Relaxed structures from a DFT study of N at the asymmetric 52.2° grain boundary (3 -4 0)/(2 -11 10) (Σ75) in CsCl-type NiAl

They can include metastable forms and reference structures, such as a clean host or a free molecule. Learned potentials proposed many of the starting structures, and made any amorphous part.

A form of the boundary (Al157N8Ni157), relaxed in r2SCAN:
322
Lattice="8.5913 0 0.0082 -2.8638 14.3188 0.0054 0.4984 -5.4767 31.0754" pbc="T T T"
Al 0 0 0
Al 2.89 0.017 0.004
Ni -1.43 12.307 0.194
Ni 1.415 12.314 0.187
Ni 4.302 12.314 0.183
Al -0.007 10.313 0.448
Al 2.856 10.318 0.449
Al 5.73 10.32 0.454
Ni -1.449 8.289 0.783
Ni 1.435 8.287 0.788
Ni 4.304 8.309 0.78
Al 0.002 6.296 1.19
Al 2.868 6.297 1.185
Al 5.733 6.297 1.174
Ni 1.421 4.301 1.533
Ni 4.314 4.318 1.542
Ni 7.166 4.321 1.538
Al 2.88 2.298 1.813
Al -0.016 2.297 1.856
Al 5.734 2.314 1.872
Ni 1.442 0.327 2.116
Ni 4.301 0.309 2.103
Ni 7.149 0.32 2.112
Al -0.009 12.623 2.237
Al 2.85 12.619 2.201
Al 5.741 12.641 2.228
Ni -1.437 10.612 2.431
Ni 1.407 10.588 2.428
Ni 4.303 10.611 2.424
Al -0.009 8.594 2.698
Al 2.878 8.604 2.711
Al 5.7 8.571 2.747
Ni 4.307 6.605 3.14
Ni 1.433 6.59 3.19
Ni 7.178 6.58 3.15
Al 0.043 4.581 3.544
Al 2.853 4.581 3.504
Al 5.73 4.635 3.552
Ni 1.478 2.548 3.846
Ni 4.235 2.637 3.855
Ni 7.165 2.629 3.953
Al -0.04 0.583 4.179
Al 2.897 0.599 4.177
Al 5.748 0.651 4.19
Ni 1.429 12.898 4.244
Ni 4.254 12.857 4.19
Ni -1.391 12.952 4.308
Al 2.825 10.883 4.378
Al 5.749 10.943 4.419
Ni -1.472 8.938 4.532
Al -0.009 10.873 4.455
Ni 1.447 8.832 4.59
Ni 4.275 8.892 4.678
Al 2.944 6.887 5.067
Al -0.141 7.038 5.155
Ni 5.749 6.89 5.254
Ni 7.164 4.787 5.449
Al 0.051 2.814 5.902
Al 4.591 4.769 5.988
Al 2.736 2.615 6.057
Ni 1.298 0.569 6.231
Al 2.904 13.162 6.247
Ni 4.54 1.012 6.327
Ni 4.189 11.044 6.305
Al 5.551 13.036 6.292
Ni 1.418 11.209 6.381
Ni -1.29 11.437 6.437
Al 3.075 -0.96 6.452
Ni 7.212 0.903 6.53
Al 2.67 9.148 6.52
Ni -0.076 9.218 6.471
Al 5.845 9.265 6.492
N 3.133 5.844 6.632
N -0.05 5.973 6.666
N 4.368 3.068 6.878
Al 6.253 3.107 7.062
N 1.389 3.371 7.076
Al 1.506 5.175 7.328
Al 4.518 6.879 7.507
Ni 6.718 5.648 7.574
Al 0.112 7.407 7.95
Ni 6.475 8.143 8.334
Ni 4.112 9.086 8.295
Ni 1.483 9.568 8.411
Al -0.779 10.228 8.433
Ni 5.571 11.068 8.354
Al 3.065 11.43 8.407
Al 1.263 -1.359 8.528
Al 0.279 1.256 8.526
Ni 7.356 -0.8 8.56
Al 5.068 -0.009 8.597
Ni 0.721 12.21 8.57
Ni 2.704 0.579 8.663
Al 4.113 2.647 8.791
Ni 6.586 1.923 9.086
Ni 1.66 3.3 9.096
Al -0.718 3.998 9.287
Ni 5.487 4.577 9.471
Al 3.177 5.278 9.604
Ni 0.869 5.889 9.743
Al 2.293 7.901 9.838
Al 7.011 6.478 9.87
Ni 4.658 7.193 9.905
Ni -0.205 8.525 10.129
Al 5.883 9.382 10.2
Ni 3.472 10.035 10.383
Al 1.129 10.675 10.441
Ni 5.462 -1.627 10.507
Ni -1.254 11.407 10.462
Al 4.968 12.025 10.489
Al 3.104 -0.947 10.629
Ni 0.722 -0.268 10.648
Al 6.947 0.305 10.819
Ni 4.576 1.026 10.778
Al 2.199 1.659 10.88
Ni -0.157 2.285 10.988
Al 6.041 2.965 11.222
Ni 3.668 3.581 11.201
Al 1.287 4.253 11.426
Ni -1.076 4.914 11.597
Al 5.085 5.603 11.674
Ni 2.706 6.333 11.758
Al 0.305 6.957 11.875
Ni 6.476 7.685 11.922
Al 4.077 8.343 12.043
Ni 1.668 8.98 12.122
Al -0.735 9.709 12.228
Ni 5.453 10.41 12.335
Al 3.059 11.072 12.447
Ni 0.658 11.763 12.517
Al 1.162 -1.899 12.59
Ni 7.374 -1.265 12.693
Al 5.005 -0.595 12.731
Ni 2.632 0.079 12.826
Al 0.258 0.717 12.914
Ni 6.471 1.35 13.059
Al 4.108 2.037 13.099
Ni 1.741 2.659 13.181
Al -0.645 3.311 13.34
Ni 5.579 4.011 13.465
Al 3.164 4.671 13.513
Ni 0.765 5.328 13.634
Al 6.963 6.042 13.736
Ni 4.562 6.705 13.819
Al 2.174 7.373 13.934
Ni -0.222 8.067 14.004
Al 5.978 8.735 14.105
Ni 3.586 9.393 14.225
Al 1.2 10.069 14.291
Ni -1.19 10.754 14.402
Al 5.013 11.411 14.504
Ni 5.477 -2.236 14.605
Al 3.107 -1.556 14.681
Ni 0.716 -0.901 14.782
Al 6.933 -0.247 14.88
Ni 4.551 0.426 14.963
Al 2.177 1.098 15.047
Ni -0.209 1.736 15.175
Al 6 2.416 15.262
Ni 3.631 3.102 15.348
Al 1.229 3.742 15.431
Ni -1.168 4.43 15.539
Al 5.026 5.117 15.647
Ni 2.624 5.758 15.73
Al 0.255 6.443 15.816
Ni 6.464 7.124 15.903
Al 4.079 7.762 16.031
Ni 1.704 8.433 16.115
Al -0.678 9.107 16.198
Ni 5.539 9.761 16.296
Al 3.149 10.416 16.397
Ni 0.778 11.096 16.473
Al 1.243 -2.551 16.574
Ni 7.445 -1.894 16.676
Al 5.056 -1.209 16.787
Ni 2.669 -0.533 16.853
Al 0.278 0.124 16.973
Ni 6.477 0.793 17.074
Al 4.081 1.487 17.144
Ni 1.694 2.154 17.259
Al -0.707 2.818 17.342
Ni 5.491 3.532 17.444
Al 3.092 4.188 17.565
Ni 0.676 4.848 17.613
Al 6.901 5.549 17.738
Ni 4.515 6.2 17.897
Al 2.147 6.822 17.979
Ni -0.215 7.51 18.019
Al 5.997 8.143 18.164
Ni 3.623 8.78 18.252
Al 1.251 9.455 18.347
Ni -1.119 10.125 18.385
Al 5.093 10.758 18.488
Ni 5.598 -2.903 18.561
Al 3.196 -2.212 18.631
Ni 0.802 -1.551 18.743
Al 6.99 -0.849 18.85
Ni 4.587 -0.12 18.956
Al 2.179 0.517 19.035
Ni -0.22 1.175 19.156
Al 5.95 1.902 19.203
Ni 3.55 2.527 19.32
Al 1.171 3.257 19.404
Ni 7.331 3.945 19.481
Al 4.968 4.607 19.652
Ni 2.588 5.279 19.877
Al 0.215 5.894 19.856
Ni 6.412 6.575 20.09
Al 4.057 7.201 20.198
Ni 1.679 7.834 20.3
Al -0.692 8.555 20.259
Ni 5.534 9.128 20.43
Al 3.152 9.806 20.449
Al 1.287 -3.165 20.589
Ni 7.51 -2.547 20.616
Al 5.126 -1.815 20.637
Ni 0.793 10.487 20.571
Ni 2.784 -1.175 20.695
Al 0.372 -0.522 20.878
Ni 6.46 0.335 20.949
Al 3.963 0.959 21.24
Ni 1.597 1.667 21.173
Al -0.756 2.382 21.208
Ni 5.386 2.971 21.335
Al 3.079 3.582 21.474
Ni 0.768 4.283 21.607
Al 6.974 4.861 21.791
Ni 4.595 5.56 21.982
Ni -0.33 6.937 21.992
Al 2.142 6.213 22.287
Ni 3.551 8.28 22.415
Ni 5.535 -3.35 22.508
Al 1.188 8.868 22.481
Ni -1.101 9.659 22.518
Al 4.992 10.219 22.55
Al 7.034 -1.368 22.645
Al 5.976 7.604 22.552
Al 3.191 -2.571 22.671
Ni 0.684 -2.209 22.724
Ni 4.772 -0.708 22.667
Ni -0.219 0.716 22.744
Ni 2.143 -0.226 22.783
Al 6.143 1.453 23.128
Ni -0.462 3.211 23.504
Al 1.738 1.981 23.571
Al 4.75 3.684 23.75
N 4.866 5.489 24.002
Al 0.002 5.752 24.016
N 1.887 5.792 24.2
N 6.305 2.887 24.412
N 3.123 3.016 24.446
Ni -0.957 7.956 24.548
Ni 7.545 -2.577 24.641
Al 0.41 -0.405 24.586
Ni 6.332 -0.359 24.607
Al 3.585 -0.288 24.558
Al 3.18 9.82 24.626
Ni 4.837 -2.35 24.697
Al 3.352 -4.302 24.831
Al 0.704 -4.177 24.786
Ni 2.067 -2.185 24.773
Ni 1.715 7.848 24.751
Ni 4.958 8.291 24.847
Al 3.52 6.244 25.021
Al 1.665 4.091 25.09
Al 6.204 6.046 25.176
Ni -0.908 4.073 25.629
Ni 0.506 1.97 25.824
Al 6.397 1.821 25.923
Al 3.311 1.973 26.011
Ni 1.981 -0.032 26.4
Ni 7.728 -0.078 26.546
Ni 4.808 0.028 26.488
Al 6.265 -2.013 26.623
Al 0.507 -2.083 26.659
Al 3.43 -2.024 26.7
Ni 7.647 -4.093 26.77
Ni 4.827 -4.038 26.834
Ni 2.001 -3.998 26.888
Al 0.507 8.208 26.888
Al 3.359 8.261 26.901
Al 6.295 8.276 26.899
Ni -0.909 6.23 27.125
Ni 2.021 6.223 27.223
Ni 4.778 6.312 27.232
Al 0.526 4.225 27.526
Al 6.212 4.278 27.534
Al 3.403 4.279 27.574
Ni -0.923 2.28 27.928
Ni 1.948 2.255 27.938
Ni 4.823 2.269 27.888
Al 0.555 0.288 28.331
Al 3.378 0.256 28.367
Al 6.265 0.265 28.38
Ni 7.693 -1.752 28.647
Ni 4.849 -1.728 28.65
Ni 1.952 -1.751 28.654
Al 0.514 -3.782 28.85
Al 6.265 -3.763 28.841
Al 3.406 -3.759 28.877
Ni -0.893 8.539 28.966
Ni 4.813 8.533 28.962
Ni 1.954 8.551 28.975
Al 0.521 6.545 29.206
Al 6.271 6.562 29.222
Al 3.376 6.562 29.265
Ni -0.911 4.539 29.54
Ni 1.941 4.542 29.536
Ni 4.834 4.558 29.545
Al 0.522 2.563 29.904
Al 3.388 2.563 29.893
Al 6.253 2.564 29.888
Ni 1.952 0.55 30.298
Ni 4.82 0.572 30.29
Ni 7.705 0.571 30.295
Al 0.525 -1.461 30.624
Al 3.4 -1.458 30.629
Al 6.263 -1.454 30.63
Ni 1.954 -3.454 30.895
Ni 4.84 -3.454 30.891
Ni 7.685 -3.447 30.884
Al 6.229 -5.476 31.069

A form of the boundary (Al157N8Ni157), relaxed in r2SCAN:
322
Lattice="8.5913 0 0.0066 -2.8638 14.3188 -0.014 0.0642 -8.4141 31.0283" pbc="T T T"
Al 0 0 0
Al 0.038 14.301 -0.014
Al 2.85 14.311 0.007
Ni -1.409 12.332 0.309
Ni 1.435 12.304 0.339
Ni 4.301 12.304 0.334
Al 0.01 10.306 0.541
Al 2.875 10.3 0.546
Al 5.747 10.31 0.547
Ni -1.427 8.284 0.813
Ni 1.433 8.278 0.82
Ni 4.309 8.285 0.828
Al -0.003 6.29 1.182
Al 2.855 6.294 1.173
Al 5.722 6.295 1.192
Ni 1.406 4.277 1.451
Ni 4.289 4.298 1.454
Ni 7.145 4.276 1.465
Al -0.015 2.273 1.697
Al 2.854 2.287 1.695
Al 5.708 2.278 1.709
Ni 1.446 0.29 2.007
Ni 4.281 0.29 2.044
Ni 7.151 0.253 2.016
Al 0.015 12.62 2.343
Al 2.855 12.604 2.348
Al 5.761 12.614 2.319
Ni -1.404 10.616 2.528
Ni 1.441 10.593 2.534
Ni 4.321 10.613 2.539
Al -0.025 8.586 2.792
Al 2.891 8.587 2.8
Al 5.772 8.586 2.801
Ni -1.421 6.596 3.224
Ni 1.437 6.605 3.219
Ni 4.253 6.59 3.238
Al 2.82 4.581 3.406
Al 5.717 4.593 3.45
Al -0.029 4.601 3.458
Ni 1.394 2.56 3.724
Ni 4.25 2.561 3.725
Ni 7.147 2.563 3.703
Al 0.002 0.555 3.992
Al 2.836 0.566 4.045
Al 5.723 0.574 4.021
Ni 4.341 12.894 4.352
Al 0.068 10.916 4.542
Al 5.778 10.89 4.531
Ni -1.384 12.89 4.454
Ni 1.431 12.944 4.475
Ni 1.394 8.869 4.634
Al 2.896 10.843 4.563
Ni 4.416 8.905 4.685
Ni -1.399 8.886 4.862
Al 5.691 6.9 5.183
Ni 4.203 4.857 5.342
Al 0.014 6.928 5.26
Ni 1.409 4.91 5.391
Al 2.823 6.905 5.395
Ni 7.122 4.994 5.505
Al 2.753 2.924 5.711
Al 5.701 2.916 5.655
Al -0.08 2.959 5.687
Ni 7.178 0.962 5.92
Ni 4.273 0.919 5.964
Ni 1.341 0.987 5.967
Al 5.864 -1.083 6.41
Al 0.029 -1.133 6.475
Ni 2.918 9.035 6.507
Ni -1.387 10.997 6.473
Ni 4.371 11.12 6.486
Ni 1.653 11.307 6.555
Al 0.339 9.289 6.697
Al 2.83 -1.207 6.761
Al 5.59 9.082 6.855
Ni -1.55 7.015 7.231
Al 5.318 5.288 7.425
Ni 4.184 3.197 7.48
Al 0.171 5.343 7.506
N 1.365 -0.16 7.607
Ni 1.225 3.154 7.618
Ni 7.041 3.51 7.564
Ni 2.746 5.3 7.58
N 7.056 -0.142 7.687
N 4.174 0.034 7.816
Ni 1.217 7.497 7.855
Al 5.704 1.252 8.037
Al 3.689 7.464 8.05
Al 2.678 1.176 8.185
Ni -1.169 8.994 8.41
Al 2.855 10.23 8.426
Ni 0.279 10.969 8.555
Al -2.181 11.284 8.622
Ni 7.03 -2.044 8.685
Al 4.58 -1.471 8.903
Al -0.037 -0.111 8.936
Al -0.703 2.45 9.413
Ni 5.454 3.136 9.53
Al 2.926 3.595 9.479
Al 6.821 5.094 9.63
Ni 0.593 4.468 9.697
Ni 4.395 5.725 9.714
Al 2.004 6.39 9.836
Ni -0.387 7.009 9.762
Al 5.8 7.879 9.851
N 2.378 1.701 9.987
Al 0.841 9.123 10.078
Ni 3.293 8.512 10.213
Ni -1.501 10.008 10.538
Al 4.677 10.531 10.49
Ni 2.271 11.173 10.554
Al 2.783 -2.391 10.718
Ni 0.39 -1.747 10.758
Al 6.641 -1.165 10.911
Al 1.984 0.172 11.066
Ni 4.344 -0.543 11.185
Ni -0.4 0.763 11.192
Al 5.882 1.441 11.182
Al 1.152 2.718 11.319
Ni 3.657 2.093 11.4
Ni -1.281 3.458 11.512
Al 4.884 4.183 11.596
Ni 2.463 4.799 11.635
Al 0.059 5.54 11.746
Ni 6.248 6.237 11.729
Al 3.877 6.848 11.909
Ni 1.477 7.555 11.979
Al -0.919 8.189 12.06
Ni 5.287 8.885 12.205
Al 2.859 9.552 12.368
Ni 0.464 10.209 12.416
Al 0.945 -3.385 12.646
Ni 7.157 -2.765 12.72
Al 4.785 -2.145 12.853
Ni 2.414 -1.401 12.936
Al 0.019 -0.785 13.028
Ni 6.251 -0.109 13.094
Al 3.865 0.562 13.262
Ni 1.452 1.203 13.26
Al -0.897 1.876 13.361
Ni 5.315 2.538 13.389
Al 2.938 3.194 13.482
Ni 0.559 3.866 13.516
Al 6.754 4.567 13.643
Ni 4.346 5.224 13.739
Al 1.969 5.899 13.814
Ni -0.406 6.586 13.902
Al 5.789 7.227 13.993
Ni 3.413 7.906 14.12
Al 1 8.58 14.218
Ni -1.396 9.235 14.325
Al 4.811 9.916 14.461
Ni 5.286 -3.743 14.6
Al 2.896 -3.07 14.693
Ni 0.518 -2.383 14.83
Al 6.709 -1.73 14.927
Ni 4.327 -1.06 15.03
Al 1.938 -0.387 15.124
Ni -0.457 0.279 15.205
Al 5.758 0.945 15.308
Ni 3.366 1.618 15.403
Al 0.987 2.279 15.449
Ni -1.388 2.94 15.511
Al 4.829 3.6 15.586
Ni 2.45 4.262 15.633
Al 0.057 4.934 15.727
Ni 6.272 5.6 15.831
Al 3.878 6.266 15.912
Ni 1.488 6.94 16.005
Al -0.894 7.609 16.108
Ni 5.298 8.262 16.205
Al 2.92 8.949 16.343
Ni 0.53 9.623 16.435
Al 1.004 -4.037 16.574
Ni 7.212 -3.356 16.71
Al 4.815 -2.701 16.817
Ni 2.403 -2.027 16.916
Al 0.026 -1.348 17.043
Ni 6.222 -0.707 17.134
Al 3.846 -0.02 17.221
Ni 1.469 0.655 17.297
Al -0.938 1.312 17.392
Ni 5.257 2.013 17.519
Al 2.878 2.685 17.553
Ni 0.501 3.341 17.646
Al 6.713 4.003 17.674
Ni 4.364 4.676 17.775
Al 1.951 5.317 17.773
Ni -0.435 5.988 17.941
Al 5.797 6.665 18.007
Ni 3.402 7.28 18.1
Al 1.03 8.024 18.182
Ni -1.341 8.644 18.316
Al 4.871 9.264 18.39
Ni 5.352 -4.33 18.62
Al 2.956 -3.673 18.667
Ni 0.529 -3.006 18.83
Al 6.734 -2.31 18.975
Ni 4.339 -1.675 19.057
Al 1.938 -0.969 19.127
Ni -0.433 -0.358 19.306
Al 5.757 0.339 19.29
Ni 3.352 1.08 19.4
Al 0.932 1.697 19.439
Ni -1.495 2.421 19.516
Ni 2.159 3.787 19.636
Al 4.664 3.161 19.716
Ni 6.216 5.116 19.844
Al -0.066 4.438 19.853
Ni 1.472 6.422 19.851
Al 3.832 5.707 19.97
Al -0.825 7.044 20.124
Ni 5.426 7.626 20.277
Al 3.033 8.27 20.318
Ni 3.545 -5.293 20.481
Al 1.139 -4.651 20.545
Ni 7.316 -4.129 20.497
Ni 2.523 -2.633 20.822
Al 4.975 -3.244 20.958
N 3.437 4.178 21.049
Al 0.016 -2 21.184
Al 3.811 -0.511 21.199
Ni 6.203 -1.13 21.273
Ni 1.42 0.154 21.321
Ni 5.222 1.411 21.338
Al -1.006 0.785 21.406
Ni 0.361 2.743 21.505
Al 2.889 2.284 21.557
Al 6.518 3.43 21.623
Al 5.853 5.99 22.099
Al 1.236 7.35 22.132
Al 7.997 -5.405 22.414
Ni -1.214 7.923 22.35
Ni 5.537 -5.09 22.48
Al 2.961 -4.35 22.61
Ni 6.984 -3.115 22.626
Al 3.137 4.703 22.85
Al 2.127 -1.584 22.985
Al 0.111 4.627 22.998
Ni 4.599 -1.618 23.181
N 1.641 5.845 23.219
N -1.241 6.021 23.348
Ni 4.59 2.725 23.418
N 4.451 6.039 23.428
Al 5.644 0.536 23.529
Ni 3.07 0.579 23.456
Ni -1.225 2.369 23.472
Al 0.498 0.591 23.61
Ni 1.631 2.682 23.555
Ni 7.366 -1.136 23.805
Al 0.225 -3.203 24.18
Al 5.477 -3.41 24.339
Al 2.986 7.086 24.275
Ni 4.163 -5.428 24.48
Ni 1.445 -5.241 24.549
Ni 2.897 -3.156 24.528
Ni 7.203 -5.118 24.562
Al -0.048 6.962 24.625
Al 5.786 7.012 24.56
Ni -1.362 4.917 25.116
Ni 4.475 4.892 25.068
Ni 1.542 4.96 25.071
Al 5.896 2.92 25.348
Al 3.063 2.955 25.324
Al 0.115 2.963 25.38
Ni -1.306 0.885 25.53
Al 2.993 -1.026 25.641
Ni 4.406 0.969 25.644
Ni 1.613 1.022 25.693
Al 5.802 -1.048 25.775
Al 0.125 -1.021 25.853
Ni 7.214 -3.007 26.173
Ni 1.4 -3.025 26.35
Ni 4.421 -2.99 26.402
Al 0.038 -5.011 26.505
Al 2.92 -4.964 26.473
Al 5.748 -5.037 26.494
Ni 4.385 -7.065 26.561
Ni 7.199 -7.011 26.581
Ni 1.475 -7.014 26.683
Al 0.092 5.305 27.014
Al 2.979 5.313 26.991
Al 5.813 5.324 27.043
Ni -1.331 3.316 27.332
Ni 1.565 3.318 27.311
Ni 4.422 3.319 27.311
Al 0.099 1.286 27.585
Al 2.996 1.298 27.63
Al 5.844 1.278 27.577
Ni 1.563 -0.711 27.798
Ni 4.378 -0.726 27.816
Ni 7.236 -0.717 27.812
Al 0.044 -2.707 28.235
Al 2.924 -2.708 28.235
Al 5.841 -2.707 28.243
Ni 1.494 -4.734 28.496
Ni 4.374 -4.714 28.501
Ni 7.22 -4.737 28.507
Al 0.054 -6.735 28.716
Al 2.961 -6.725 28.687
Al 5.8 -6.741 28.693
Ni -1.335 5.626 29.019
Ni 1.534 5.589 28.991
Ni 4.37 5.589 29.028
Al 0.108 3.601 29.326
Al 2.962 3.592 29.34
Al 5.83 3.606 29.338
Ni -1.33 1.603 29.571
Ni 1.527 1.582 29.582
Ni 4.41 1.602 29.585
Al 0.093 -0.416 29.844
Al 2.961 -0.415 29.862
Al 5.819 -0.411 29.853
Ni 1.506 -2.406 30.207
Ni 4.382 -2.399 30.216
Ni 7.243 -2.405 30.222
Al 0.068 -4.431 30.489
Al 2.94 -4.421 30.489
Al 5.806 -4.426 30.495
Ni 7.224 -6.453 30.727
Ni 1.515 -6.425 30.701
Ni 4.381 -6.425 30.696
